Relaxed surfaces of Hf2AlSi2 (P4/mbm)

Miller indices refer to the conventional cell with roughly a = 6.6 Å, c = 3.9 Å. A slab's termination, or an adsorbate's site, needn't be the most stable one. Unless it was free, the lattice is the bulk crystal's, which may come from another functional.

A (301) slab (12 Al, 24 Hf and 24 Si atoms), relaxed in r2SCAN with the first 24 atoms held:
60
Lattice="6.6083 0 0 0 13.1863 0 0 0 26.3993" pbc="T T F"
Hf 5.463 10.438 11.237
Hf 1.145 5.999 11.312
Al 3.304 8.219 11.275
Si 2.46 3.694 11.498
Si 5.765 7.796 12.005
Al 0 3.271 12.228
Hf 4.449 5.491 12.19
Hf 2.159 1.052 12.265
Si 0.844 11.933 12.451
Si 4.148 2.848 12.958
Hf 5.463 0.543 13.143
Hf 1.145 9.29 13.219
Al 3.304 11.51 13.181
Si 2.46 6.986 13.404
Si 5.765 11.087 13.911
Al 0 6.563 14.134
Hf 4.449 8.782 14.096
Hf 2.159 4.343 14.172
Si 0.844 2.038 14.357
Si 4.148 6.14 14.864
Hf 5.463 3.835 15.049
Al 3.304 1.615 15.087
Hf 1.145 12.582 15.125
Si 2.46 10.277 15.31
Si 2.503 10.143 7.564
Hf 1.055 12.343 7.8
Si 5.938 1.112 8.162
Al 0.013 9.752 8.379
Si 0.815 5.248 8.503
Hf 4.568 11.981 8.503
Hf 2.16 7.564 8.647
Si 4.152 9.362 9.019
Al 3.297 4.907 9.279
Hf 5.433 7.077 9.402
Si 2.543 0.417 9.488
Hf 1.109 2.679 9.471
Si 5.781 4.475 10.025
Hf 4.48 2.162 10.236
Hf 2.142 10.918 10.353
Al 0.029 13.155 10.371
Si 0.842 8.634 10.585
Si 4.114 12.737 11.057
Si 5.786 1.19 15.795
Al 0.009 9.836 16.013
Hf 4.471 12.11 15.997
Hf 2.156 7.657 16.107
Si 0.803 5.354 16.348
Si 4.153 9.464 16.69
Hf 1.179 2.728 16.972
Al 3.302 4.852 17.073
Hf 5.453 7.155 17.062
Si 2.455 0.429 17.366
Hf 4.455 2.218 17.737
Si 5.785 4.545 17.876
Hf 2.091 10.968 17.89
Al 6.586 13.142 18.008
Si 0.749 8.652 18.274
Hf 5.433 10.482 18.652
Al 3.369 8.403 18.769
Si 4.142 12.818 18.798
